Relaxed structures from a DFT study of N on C's site at the Si core of the basal 30° Shockley partial in SiC (P63mc)

They can include metastable forms and reference structures, such as a clean host or a free molecule. Learned potentials proposed many of the starting structures, and made any amorphous part.

The defect in the dipole's cell (C447NSi448, charge +1), relaxed in r2SCAN:
896
Lattice="19.1785 -20.1684 -0.681 18.2296 20.1684 0.7312 0 0 12.3107" pbc="T T T"
Si 11.869 0.265 0.047
Si 20.817 -2.2 0.133
C 15.396 -0.33 0.088
C 17.266 -17.957 0.192
Si 20.834 -17.332 0.196
C 20.886 -15.442 0.25
C 20.897 -5.352 0.242
Si 19.105 -4.729 0.23
C 19.053 -2.833 0.159
C 24.437 -2.791 0.185
Si 15.492 -2.219 0.194
Si 26.215 -2.139 0.197
C 15.551 -15.435 0.286
Si 19.114 -14.808 0.261
C 19.14 -12.913 0.292
C 24.501 -12.926 0.314
Si 15.586 -12.287 0.326
Si 20.926 -12.289 0.292
C 15.592 -10.404 0.326
C 20.932 -10.397 0.303
Si 17.37 -9.771 0.303
Si 22.714 -9.762 0.324
C 17.362 -7.879 0.285
C 22.706 -7.86 0.318
Si 15.582 -7.261 0.299
Si 20.918 -7.244 0.284
C 15.562 -5.376 0.272
Si 13.782 -4.756 0.312
Si 24.475 -4.695 0.278
C 13.742 -2.863 0.276
Si 10.249 -2.318 0.338
C 13.805 -12.904 0.366
C 10.257 -10.392 0.428
C 26.288 -10.402 0.384
Si 12.037 -9.773 0.377
C 12.033 -7.893 0.357
Si 10.253 -7.284 0.418
Si 26.285 -7.213 0.392
C 10.249 -5.414 0.422
C 26.281 -5.297 0.358
Si 28.071 -9.769 0.451
C 28.067 -7.854 0.477
Si 8.479 -4.784 0.496
Si 29.894 -4.698 0.54
C 8.486 -2.906 0.536
C 31.671 -5.348 0.596
C 29.936 -2.792 0.598
Si 8.666 0.248 0.592
C 3.219 -2.845 0.666
Si 4.997 -2.221 0.651
Si 31.754 -2.194 0.687
C 5.072 -0.327 0.749
C 31.875 -0.295 0.834
Si 3.324 0.313 0.777
Si 35.421 0.321 0.837
Si 30.144 0.34 0.911
C 3.423 2.203 0.874
Si 7.05 2.787 0.938
C 8.847 2.115 0.99
C 30.179 2.242 1.011
Si 33.74 2.847 0.962
C 7.09 4.685 0.996
Si 5.303 5.338 0.965
Si 7.112 7.86 1.041
Si 10.698 5.296 1.122
Si 32.021 5.377 1.072
C 10.69 7.212 1.124
Si 28.487 2.977 1.169
C 28.481 4.813 1.155
Si 26.705 5.426 1.249
C 26.708 7.295 1.233
Si 12.473 7.852 1.206
Si 28.487 7.908 1.174
C 12.465 9.754 1.216
Si 24.925 10.401 1.229
C 24.928 12.28 1.224
Si 12.472 12.922 1.248
C 25.018 2.254 1.312
C 12.498 4.684 1.259
C 23.186 4.752 1.323
Si 16.077 5.35 1.328
Si 21.402 5.374 1.343
C 16.053 7.246 1.284
C 21.386 7.264 1.31
Si 17.828 7.876 1.305
Si 23.153 7.897 1.286
C 17.818 9.765 1.293
C 23.15 9.775 1.266
Si 14.248 10.389 1.262
Si 19.596 10.399 1.293
C 14.252 12.292 1.282
C 19.603 12.292 1.3
Si 17.827 12.915 1.308
Si 23.158 12.909 1.27
C 17.852 14.805 1.339
C 23.173 14.791 1.301
Si 16.081 15.437 1.338
Si 21.409 15.431 1.337
Si 25.069 0.352 1.44
C 14.342 2.189 1.423
C 19.71 2.216 1.428
Si 12.524 2.786 1.354
Si 17.918 2.837 1.427
Si 23.222 2.868 1.371
C 17.867 4.726 1.359
C 16.131 17.334 1.399
Si 17.922 17.963 1.417
C 23.345 -0.295 1.526
Si 19.807 0.32 1.535
C 18 19.859 1.495
C 18.061 -0.322 1.575
Si 14.452 0.298 1.601
C 19.928 -17.959 1.72
Si 18.166 -17.328 1.739
C 16.395 -2.846 1.732
C 21.732 -2.821 1.695
Si 18.15 -2.21 1.686
Si 23.501 -2.182 1.69
C 12.664 -0.352 1.695
C 18.213 -15.439 1.794
Si 16.447 -14.804 1.825
Si 21.792 -14.815 1.798
C 21.818 -12.916 1.829
Si 18.252 -12.289 1.835
C 18.259 -10.402 1.84
Si 20.039 -9.768 1.839
C 14.694 -7.882 1.848
C 20.03 -7.871 1.825
Si 18.248 -7.253 1.817
C 18.226 -5.364 1.781
C 23.583 -5.331 1.818
Si 16.441 -4.739 1.793
Si 21.782 -4.718 1.775
C 27.207 -2.718 1.814
Si 12.828 -2.234 1.808
C 16.47 -12.913 1.856
Si 12.924 -12.275 1.915
Si 23.606 -12.294 1.851
C 12.926 -10.4 1.907
C 23.61 -10.395 1.869
Si 14.702 -9.771 1.868
Si 25.394 -9.76 1.914
C 25.388 -7.847 1.92
Si 12.913 -7.266 1.884
Si 23.598 -7.23 1.861
C 12.894 -5.38 1.868
Si 11.113 -4.758 1.944
Si 27.192 -4.657 1.903
Si 9.364 -9.773 1.976
C 9.362 -7.899 1.963
Si 7.589 -7.275 2.023
Si 28.966 -7.225 2.033
C 7.597 -5.401 2.046
C 28.976 -5.315 2.049
C 11.067 -2.832 1.951
Si 5.838 -4.749 2.106
Si 7.665 -2.259 2.118
Si 29.051 -2.163 2.144
Si 32.581 -4.724 2.159
C 5.875 -2.856 2.164
C 32.63 -2.824 2.226
Si 2.347 -2.208 2.216
C 7.825 -0.367 2.196
Si 34.431 -2.202 2.265
C 2.418 -0.313 2.293
Si 0.666 0.319 2.316
Si 6.024 0.287 2.277
C 34.517 -0.306 2.364
Si 32.761 0.327 2.402
Si 27.638 0.556 2.359
C 6.124 2.175 2.445
Si 4.343 2.82 2.43
C 29.269 -0.29 2.452
C 32.834 2.218 2.491
C 4.393 4.713 2.488
Si 9.781 2.727 2.62
Si 31.088 2.864 2.57
C 9.791 4.646 2.626
C 31.121 4.749 2.614
Si 8.001 5.309 2.56
C 8.008 7.222 2.585
C 27.616 2.376 2.702
Si 29.37 5.417 2.699
C 29.373 7.29 2.702
Si 9.793 7.849 2.653
C 9.787 9.756 2.679
Si 11.569 10.392 2.745
Si 25.847 2.927 2.835
C 25.826 4.794 2.801
Si 13.395 5.329 2.8
Si 24.05 5.401 2.849
C 13.376 7.231 2.76
C 24.043 7.282 2.823
Si 15.154 7.866 2.811
Si 20.493 7.885 2.847
Si 25.815 7.907 2.78
C 15.144 9.759 2.807
C 20.486 9.77 2.83
C 25.815 9.777 2.759
Si 16.925 10.394 2.829
Si 22.261 10.403 2.81
C 11.569 12.301 2.772
C 16.931 12.291 2.842
C 22.268 12.29 2.811
Si 15.152 12.915 2.83
Si 20.495 12.915 2.839
C 11.608 2.136 2.897
C 22.364 2.23 2.929
C 15.192 4.713 2.868
C 20.53 4.736 2.894
Si 18.745 5.361 2.89
C 18.722 7.255 2.85
C 15.177 14.808 2.862
C 20.516 14.801 2.87
Si 18.749 15.435 2.888
C 18.794 17.33 2.945
C 26.058 -0.242 2.985
Si 22.445 0.335 3.047
C 17.04 2.206 2.976
Si 15.24 2.824 2.95
Si 20.578 2.848 2.952
C 15.405 -0.334 3.132
C 20.702 -0.311 3.093
Si 17.15 0.31 3.089
C 19.052 -2.833 3.239
Si 20.815 -2.2 3.213
C 17.264 -17.957 3.267
Si 20.835 -17.333 3.271
C 20.886 -15.442 3.327
Si 19.113 -14.809 3.338
C 15.563 -5.376 3.347
C 20.897 -5.353 3.321
Si 19.104 -4.729 3.308
C 13.743 -2.867 3.333
C 24.451 -2.784 3.261
Si 15.492 -2.222 3.259
Si 26.237 -2.121 3.281
Si 11.792 0.255 3.296
C 15.549 -15.435 3.363
C 13.804 -12.905 3.443
C 19.14 -12.914 3.369
C 24.499 -12.923 3.392
Si 15.585 -12.287 3.402
Si 20.926 -12.29 3.369
C 15.591 -10.405 3.401
C 20.932 -10.398 3.381
Si 17.369 -9.772 3.38
Si 22.714 -9.763 3.401
C 12.033 -7.894 3.434
C 17.362 -7.88 3.361
C 22.706 -7.861 3.395
Si 15.583 -7.261 3.377
Si 20.918 -7.245 3.362
C 26.283 -5.298 3.433
Si 13.783 -4.758 3.385
Si 24.48 -4.691 3.355
C 10.257 -10.392 3.506
C 26.288 -10.403 3.462
Si 12.037 -9.774 3.453
Si 28.071 -9.769 3.528
Si 10.253 -7.286 3.487
Si 26.285 -7.213 3.468
C 10.248 -5.417 3.493
C 28.067 -7.854 3.553
Si 8.476 -4.79 3.585
Si 29.894 -4.702 3.625
C 8.474 -2.917 3.647
Si 10.229 -2.316 3.598
C 31.672 -5.35 3.674
C 3.219 -2.844 3.737
C 29.935 -2.802 3.692
Si 4.999 -2.221 3.72
Si 31.749 -2.19 3.774
C 5.081 -0.326 3.792
Si 3.328 0.312 3.834
Si 8.593 0.263 3.841
C 31.857 -0.294 3.932
Si 35.422 0.32 3.915
C 3.426 2.202 3.948
Si 30.103 0.35 4.007
Si 7.036 2.803 4.023
Si 33.736 2.846 4.038
Si 5.299 5.343 4.043
C 8.812 2.139 4.086
C 30.2 2.24 4.11
C 7.082 4.695 4.076
Si 32.018 5.376 4.149
Si 7.111 7.86 4.118
C 10.218 -0.506 4.16
Si 28.477 2.934 4.238
C 28.483 4.803 4.248
Si 10.7 5.297 4.197
C 10.691 7.212 4.2
C 12.504 4.688 4.33
Si 26.71 5.42 4.324
C 26.708 7.295 4.311
Si 12.473 7.852 4.283
Si 28.485 7.907 4.253
C 12.465 9.753 4.294
C 23.15 9.777 4.344
Si 14.249 10.389 4.339
Si 24.926 10.402 4.306
C 24.929 12.281 4.3
Si 12.472 12.922 4.325
Si 23.158 12.91 4.346
C 25 2.262 4.391
Si 12.538 2.796 4.426
Si 23.222 2.868 4.449
C 17.866 4.725 4.437
C 23.182 4.754 4.401
Si 16.076 5.348 4.406
Si 21.402 5.375 4.421
C 16.053 7.245 4.362
C 21.384 7.265 4.388
Si 17.827 7.876 4.383
Si 23.152 7.899 4.363
C 17.818 9.765 4.37
Si 19.596 10.399 4.371
C 14.253 12.291 4.359
C 19.603 12.292 4.378
Si 17.827 12.915 4.386
C 17.852 14.804 4.417
C 23.174 14.792 4.374
Si 16.081 15.437 4.416
Si 21.41 15.432 4.412
Si 25.111 0.37 4.498
C 14.359 2.191 4.495
C 19.708 2.215 4.507
Si 17.916 2.835 4.505
C 16.131 17.333 4.477
Si 17.922 17.963 4.495
C 23.365 -0.288 4.586
Si 19.797 0.319 4.614
C 18 19.859 4.574
C 18.043 -0.32 4.655
Si 14.537 0.297 4.663
C 19.93 -17.96 4.797
Si 18.165 -17.33 4.817
C 16.384 -2.843 4.811
C 21.735 -2.819 4.77
Si 18.143 -2.209 4.764
Si 23.505 -2.176 4.762
C 12.848 -0.367 4.751
C 18.213 -15.44 4.872
Si 16.446 -14.805 4.903
Si 21.789 -14.811 4.876
C 16.468 -12.913 4.933
C 21.816 -12.913 4.907
Si 18.252 -12.289 4.913
Si 23.606 -12.294 4.929
C 18.258 -10.402 4.918
C 23.61 -10.396 4.947
Si 14.707 -9.777 4.945
Si 20.038 -9.768 4.916
C 14.705 -7.894 4.925
C 20.029 -7.871 4.903
Si 18.246 -7.253 4.895
Si 23.598 -7.231 4.937
C 12.928 -5.419 4.945
C 18.222 -5.364 4.858
C 23.583 -5.334 4.893
Si 16.436 -4.738 4.871
Si 21.784 -4.717 4.852
C 27.198 -2.73 4.895
Si 12.874 -2.261 4.882
Si 12.924 -12.273 4.993
C 12.928 -10.398 4.985
Si 25.394 -9.76 4.991
C 9.365 -7.892 5.041
C 25.388 -7.847 4.997
Si 12.93 -7.286 4.962
Si 11.154 -4.837 5.018
Si 27.189 -4.661 4.981
C 11.168 -3.009 5.021
Si 9.366 -9.771 5.054
Si 7.588 -7.277 5.102
Si 28.965 -7.227 5.111
C 7.59 -5.406 5.126
C 28.973 -5.321 5.129
Si 5.828 -4.756 5.184
Si 32.584 -4.725 5.236
C 5.843 -2.87 5.243
Si 7.602 -2.251 5.199
Si 29.022 -2.151 5.222
C 32.636 -2.828 5.302
Si 2.354 -2.209 5.293
Si 34.434 -2.202 5.342
C 7.614 -0.358 5.296
C 2.436 -0.313 5.37
C 34.525 -0.307 5.44
Si 0.674 0.317 5.393
Si 5.928 0.303 5.369
C 29.159 -0.262 5.515
Si 32.774 0.329 5.471
C 6.1 2.189 5.525
Si 4.332 2.832 5.51
C 32.844 2.219 5.574
Si 31.097 2.864 5.643
C 4.387 4.721 5.566
Si 8.002 5.31 5.636
Si 9.8 2.74 5.687
C 9.797 4.653 5.703
C 31.124 4.75 5.694
C 8.008 7.222 5.663
Si 9.793 7.848 5.73
C 27.589 2.372 5.784
Si 29.372 5.422 5.768
C 13.375 7.229 5.839
C 29.375 7.294 5.781
C 9.787 9.756 5.757
C 25.816 9.779 5.837
Si 11.57 10.391 5.823
C 11.569 12.3 5.849
C 10.244 -0.515 5.9
Si 25.835 2.931 5.902
C 15.191 4.712 5.949
C 25.821 4.798 5.879
Si 13.393 5.325 5.881
Si 24.049 5.404 5.924
C 18.722 7.255 5.928
C 24.042 7.285 5.9
Si 15.154 7.865 5.889
Si 20.493 7.886 5.925
Si 25.815 7.907 5.856
C 15.144 9.758 5.884
C 20.486 9.77 5.908
Si 16.925 10.393 5.907
Si 22.261 10.404 5.888
C 16.932 12.29 5.92
C 22.268 12.292 5.889
Si 15.153 12.914 5.908
Si 20.495 12.916 5.917
C 15.179 14.807 5.939
C 20.518 14.802 5.948
C 25.948 -0.285 6.044
C 11.639 2.154 5.956
C 22.363 2.229 6.008
Si 15.236 2.823 6.031
Si 20.579 2.848 6.03
C 20.53 4.735 5.971
Si 18.745 5.361 5.968
Si 18.75 15.436 5.965
C 18.797 17.331 6.023
Si 22.456 0.334 6.113
Si 27.589 0.551 6.142
C 17.039 2.206 6.058
C 15.397 -0.33 6.243
C 20.709 -0.312 6.165
Si 11.869 0.265 6.202
Si 17.146 0.311 6.187
C 17.265 -17.958 6.348
C 19.053 -2.834 6.314
C 24.432 -2.8 6.34
Si 15.492 -2.219 6.349
Si 20.817 -2.2 6.288
Si 20.834 -17.332 6.351
C 15.549 -15.436 6.442
C 20.885 -15.442 6.405
Si 19.113 -14.809 6.416
C 19.14 -12.913 6.447
Si 20.925 -12.289 6.447
C 17.362 -7.879 6.44
Si 20.918 -7.245 6.439
C 15.562 -5.376 6.428
C 20.897 -5.353 6.397
Si 19.105 -4.729 6.385
Si 24.473 -4.698 6.433
C 13.743 -2.863 6.432
Si 26.207 -2.141 6.35
C 13.803 -12.905 6.522
C 24.501 -12.926 6.47
Si 15.585 -12.287 6.482
C 15.591 -10.405 6.481
C 20.932 -10.398 6.458
C 26.288 -10.403 6.54
Si 12.037 -9.774 6.532
Si 17.369 -9.772 6.458
Si 22.714 -9.763 6.479
C 12.033 -7.894 6.513
C 22.706 -7.86 6.473
Si 15.582 -7.261 6.455
Si 26.285 -7.213 6.547
C 26.281 -5.299 6.513
Si 13.782 -4.756 6.467
Si 10.249 -2.318 6.493
C 10.257 -10.393 6.585
Si 28.071 -9.769 6.606
C 28.067 -7.855 6.632
Si 10.253 -7.285 6.574
C 10.249 -5.414 6.577
Si 8.479 -4.784 6.652
Si 29.896 -4.702 6.697
C 8.486 -2.906 6.691
Si 8.666 0.248 6.748
C 31.673 -5.35 6.751
C 3.219 -2.845 6.821
C 29.939 -2.802 6.757
Si 4.997 -2.221 6.806
Si 31.754 -2.195 6.844
C 5.072 -0.327 6.904
Si 3.324 0.313 6.933
C 31.878 -0.298 6.992
Si 35.42 0.32 6.993
C 3.423 2.203 7.029
Si 30.144 0.34 7.064
C 8.847 2.115 7.145
Si 7.05 2.788 7.094
Si 33.738 2.845 7.118
Si 5.303 5.338 7.12
C 30.199 2.24 7.185
C 7.09 4.685 7.152
Si 32.018 5.375 7.226
Si 7.112 7.86 7.196
Si 28.482 2.968 7.303
C 28.487 4.821 7.325
Si 10.698 5.296 7.278
C 10.69 7.212 7.279
Si 28.486 7.905 7.33
C 12.498 4.684 7.414
Si 26.708 5.423 7.396
C 16.053 7.246 7.439
C 26.707 7.296 7.389
Si 12.473 7.852 7.361
Si 23.152 7.899 7.44
C 12.465 9.754 7.371
C 17.818 9.765 7.448
C 23.15 9.776 7.422
Si 14.249 10.389 7.417
Si 19.596 10.399 7.448
Si 24.925 10.401 7.384
C 14.253 12.291 7.437
C 24.929 12.28 7.379
Si 12.473 12.921 7.403
Si 23.158 12.909 7.426
C 25.001 2.251 7.473
Si 12.524 2.786 7.51
Si 23.223 2.866 7.527
C 17.868 4.726 7.515
C 23.183 4.752 7.478
Si 16.078 5.349 7.484
Si 21.403 5.374 7.499
C 21.384 7.264 7.466
Si 17.828 7.876 7.46
C 19.603 12.292 7.455
Si 17.827 12.915 7.464
C 17.852 14.805 7.495
C 23.173 14.791 7.456
Si 16.081 15.437 7.494
Si 21.409 15.431 7.492
Si 25.07 0.349 7.589
C 14.342 2.189 7.578
C 19.712 2.215 7.585
Si 17.919 2.837 7.583
C 16.131 17.334 7.555
Si 17.922 17.963 7.572
C 18.061 -0.322 7.731
C 23.343 -0.298 7.681
Si 19.807 0.32 7.69
C 18 19.859 7.651
C 21.73 -2.823 7.85
Si 18.15 -2.21 7.841
Si 23.499 -2.185 7.843
Si 14.453 0.298 7.756
C 19.928 -17.959 7.876
Si 18.166 -17.328 7.895
C 18.214 -15.44 7.949
C 18.226 -5.365 7.936
Si 16.441 -4.739 7.948
Si 21.781 -4.719 7.93
C 16.395 -2.846 7.888
C 12.664 -0.352 7.85
Si 16.447 -14.804 7.98
Si 21.792 -14.815 7.953
C 16.47 -12.913 8.011
C 21.818 -12.916 7.984
Si 18.252 -12.289 7.991
Si 23.606 -12.294 8.006
C 18.259 -10.402 7.996
C 23.609 -10.396 8.024
Si 14.702 -9.771 8.023
Si 20.039 -9.768 7.994
C 14.694 -7.882 8.003
C 20.031 -7.871 7.98
Si 12.913 -7.266 8.039
Si 18.248 -7.253 7.972
Si 23.597 -7.232 8.016
C 12.894 -5.38 8.023
C 23.582 -5.334 7.974
C 27.207 -2.721 7.969
Si 12.828 -2.234 7.963
Si 12.924 -12.276 8.072
C 12.926 -10.4 8.063
Si 9.364 -9.773 8.131
Si 25.394 -9.761 8.069
C 9.362 -7.9 8.118
C 25.388 -7.847 8.075
Si 11.114 -4.758 8.1
Si 27.191 -4.658 8.057
C 11.067 -2.832 8.107
Si 7.589 -7.275 8.178
Si 28.966 -7.226 8.189
C 7.597 -5.401 8.201
C 28.976 -5.317 8.206
Si 5.838 -4.75 8.261
Si 32.582 -4.724 8.314
C 5.875 -2.856 8.319
Si 7.664 -2.259 8.273
Si 29.051 -2.165 8.295
C 32.63 -2.825 8.382
Si 2.347 -2.209 8.371
Si 34.432 -2.203 8.421
C 7.825 -0.367 8.351
C 2.418 -0.313 8.449
Si 6.024 0.287 8.433
C 34.518 -0.306 8.521
Si 0.666 0.319 8.472
Si 27.633 0.537 8.502
C 29.272 -0.295 8.609
Si 32.762 0.327 8.556
C 6.124 2.175 8.6
Si 4.343 2.82 8.585
C 4.393 4.713 8.643
C 32.839 2.218 8.655
Si 31.092 2.863 8.721
Si 8.001 5.309 8.715
C 8.008 7.222 8.74
Si 9.781 2.727 8.775
C 9.791 4.646 8.781
C 31.122 4.748 8.774
Si 9.793 7.849 8.808
C 9.787 9.756 8.835
C 27.614 2.356 8.887
Si 29.371 5.414 8.851
C 13.376 7.231 8.916
C 29.373 7.288 8.865
Si 25.816 7.906 8.933
C 25.815 9.776 8.916
Si 11.569 10.391 8.901
C 11.569 12.301 8.927
Si 25.848 2.922 8.976
C 15.192 4.713 9.023
C 25.827 4.79 8.954
Si 13.395 5.329 8.955
Si 18.745 5.361 9.046
Si 24.052 5.399 8.999
C 18.722 7.254 9.006
C 24.044 7.281 8.977
Si 15.154 7.866 8.966
Si 20.493 7.885 9.002
C 15.144 9.759 8.962
C 20.486 9.77 8.986
Si 16.925 10.394 8.985
Si 22.261 10.403 8.966
C 16.932 12.291 8.998
C 22.268 12.29 8.967
Si 15.153 12.914 8.986
Si 20.495 12.915 8.995
C 15.177 14.808 9.017
C 20.516 14.801 9.026
Si 18.749 15.435 9.043
C 26.052 -0.251 9.143
C 11.608 2.136 9.052
C 17.04 2.206 9.131
C 22.367 2.229 9.09
Si 15.24 2.824 9.106
Si 20.58 2.848 9.11
C 20.531 4.735 9.05
C 18.794 17.33 9.101
C 20.702 -0.311 9.249
Si 17.15 0.31 9.244
Si 22.446 0.333 9.2
C 15.405 -0.334 9.287
C 17.267 -17.957 9.425
Si 20.836 -17.333 9.427
C 19.051 -2.834 9.395
C 24.448 -2.788 9.415
Si 15.492 -2.223 9.414
Si 20.814 -2.2 9.368
Si 26.233 -2.124 9.431
C 15.551 -15.435 9.519
C 20.887 -15.442 9.482
Si 19.114 -14.809 9.493
C 19.14 -12.913 9.524
C 24.499 -12.923 9.547
Si 20.926 -12.289 9.525
C 20.932 -10.398 9.536
Si 17.37 -9.772 9.535
C 17.362 -7.879 9.516
Si 15.583 -7.261 9.532
Si 20.918 -7.245 9.518
C 15.563 -5.376 9.502
C 20.896 -5.353 9.477
Si 13.783 -4.758 9.54
Si 19.104 -4.729 9.464
Si 24.478 -4.692 9.51
C 13.743 -2.867 9.488
Si 11.792 0.255 9.451
C 13.806 -12.905 9.599
Si 15.587 -12.287 9.557
C 15.592 -10.404 9.556
C 26.288 -10.403 9.617
Si 12.037 -9.774 9.608
Si 22.714 -9.763 9.557
C 12.033 -7.894 9.59
C 22.706 -7.861 9.551
Si 10.253 -7.286 9.642
Si 26.285 -7.213 9.623
C 10.248 -5.417 9.648
C 26.283 -5.298 9.589
C 10.256 -10.391 9.662
Si 28.071 -9.769 9.683
C 28.067 -7.855 9.709
Si 8.476 -4.79 9.74
C 31.671 -5.349 9.83
Si 29.893 -4.702 9.78
C 8.474 -2.917 9.802
C 29.933 -2.8 9.848
Si 10.229 -2.316 9.753
C 3.219 -2.844 9.893
Si 4.999 -2.221 9.875
Si 31.749 -2.19 9.928
C 5.081 -0.327 9.948
Si 3.328 0.312 9.99
Si 8.593 0.263 9.997
C 31.856 -0.293 10.089
Si 35.423 0.321 10.071
C 3.426 2.202 10.104
Si 30.105 0.346 10.153
C 8.812 2.139 10.241
Si 7.035 2.803 10.179
Si 33.741 2.847 10.194
C 7.082 4.696 10.231
Si 5.299 5.343 10.198
C 10.218 -0.506 10.315
C 30.193 2.237 10.279
Si 32.022 5.377 10.303
Si 7.111 7.86 10.274
Si 28.487 2.934 10.372
C 28.477 4.786 10.419
Si 10.7 5.297 10.352
C 10.691 7.212 10.356
Si 12.473 7.852 10.439
Si 28.486 7.909 10.408
C 12.465 9.753 10.449
C 12.504 4.688 10.485
Si 26.707 5.419 10.471
C 16.053 7.245 10.517
C 21.386 7.264 10.543
C 26.709 7.291 10.467
Si 17.827 7.876 10.538
Si 23.154 7.897 10.518
C 17.818 9.765 10.526
C 23.15 9.775 10.5
Si 14.248 10.389 10.495
Si 19.596 10.399 10.526
Si 24.926 10.401 10.461
C 14.253 12.291 10.515
C 19.603 12.292 10.533
C 24.929 12.281 10.456
Si 12.472 12.922 10.481
Si 17.827 12.915 10.542
Si 23.158 12.91 10.501
C 23.174 14.792 10.529
Si 25.11 0.362 10.644
C 25.025 2.259 10.554
Si 12.537 2.796 10.581
Si 23.227 2.867 10.606
C 17.866 4.724 10.593
C 23.187 4.751 10.556
Si 16.076 5.348 10.562
Si 21.404 5.374 10.576
C 17.852 14.804 10.573
Si 16.081 15.437 10.571
Si 21.41 15.432 10.568
C 16.132 17.333 10.632
Si 17.923 17.963 10.65
C 23.366 -0.288 10.742
C 14.359 2.191 10.65
C 19.708 2.215 10.663
Si 17.916 2.835 10.661
C 18.001 19.859 10.73
C 18.043 -0.32 10.811
Si 14.537 0.297 10.818
Si 19.797 0.319 10.77
C 21.736 -2.819 10.925
Si 18.143 -2.209 10.92
Si 23.505 -2.176 10.915
C 12.848 -0.367 10.907
C 19.931 -17.96 10.953
Si 18.168 -17.329 10.972
C 18.214 -15.44 11.027
Si 21.789 -14.811 11.032
C 18.222 -5.364 11.014
C 23.584 -5.332 11.05
Si 16.436 -4.738 11.027
Si 21.784 -4.717 11.007
C 16.384 -2.843 10.967
C 27.195 -2.728 11.049
Si 12.874 -2.261 11.037
Si 16.448 -14.804 11.058
C 16.47 -12.912 11.089
C 21.817 -12.913 11.062
Si 12.926 -12.272 11.148
Si 18.253 -12.289 11.068
Si 23.606 -12.294 11.085
C 12.928 -10.398 11.141
C 18.259 -10.401 11.074
C 23.61 -10.395 11.103
Si 14.708 -9.776 11.101
Si 20.039 -9.768 11.072
Si 25.394 -9.76 11.147
C 14.705 -7.894 11.08
C 20.029 -7.871 11.058
Si 12.93 -7.286 11.117
Si 18.246 -7.252 11.05
Si 23.598 -7.23 11.093
C 12.928 -5.419 11.1
Si 27.188 -4.661 11.136
Si 9.365 -9.769 11.21
C 9.365 -7.891 11.197
C 25.388 -7.846 11.153
Si 11.154 -4.837 11.174
C 11.168 -3.008 11.176
Si 7.588 -7.277 11.257
Si 28.965 -7.227 11.266
C 7.59 -5.405 11.281
C 28.972 -5.32 11.284
Si 5.828 -4.755 11.339
Si 32.583 -4.725 11.391
C 5.843 -2.87 11.399
Si 7.601 -2.251 11.355
Si 2.354 -2.209 11.449
Si 29.014 -2.15 11.372
C 32.636 -2.827 11.457
Si 34.434 -2.202 11.497
C 7.614 -0.357 11.451
C 2.436 -0.313 11.525
Si 0.674 0.317 11.549
Si 5.928 0.303 11.524
C 34.524 -0.306 11.596
Si 32.775 0.33 11.626
C 29.146 -0.239 11.665
C 6.1 2.189 11.68
C 32.845 2.221 11.729
Si 4.333 2.832 11.665
C 4.387 4.721 11.721
Si 9.799 2.74 11.843
Si 31.103 2.869 11.796
C 31.126 4.752 11.848
Si 8.002 5.31 11.792
C 8.008 7.222 11.818
C 9.797 4.653 11.858
Si 29.378 5.425 11.923
C 29.376 7.293 11.935
Si 9.793 7.848 11.886
C 9.787 9.756 11.912
N 27.586 2.376 11.954
C 25.837 4.782 12.036
Si 13.393 5.325 12.036
C 13.374 7.229 11.995
Si 15.153 7.865 12.044
Si 25.817 7.907 12.011
C 15.143 9.759 12.04
C 25.816 9.778 11.992
Si 11.569 10.392 11.979
Si 22.262 10.403 12.043
C 11.569 12.301 12.005
C 22.269 12.291 12.045
C 10.244 -0.515 12.056
C 11.638 2.154 12.111
Si 25.819 2.933 12.06
C 15.191 4.712 12.104
C 20.531 4.735 12.127
Si 18.746 5.361 12.123
Si 24.049 5.398 12.08
C 18.723 7.255 12.083
C 24.047 7.278 12.055
Si 20.493 7.885 12.08
C 20.487 9.77 12.063
Si 16.925 10.394 12.062
C 16.931 12.291 12.075
Si 15.153 12.914 12.063
Si 20.495 12.916 12.072
C 15.178 14.807 12.095
C 20.518 14.802 12.103
Si 18.75 15.436 12.121
C 25.957 -0.262 12.198
C 17.038 2.206 12.213
C 22.367 2.229 12.163
Si 15.236 2.823 12.186
Si 20.578 2.847 12.186
C 18.797 17.331 12.179
C 20.71 -0.311 12.321
Si 17.145 0.311 12.342
Si 22.456 0.334 12.269
Si 27.595 0.547 12.316
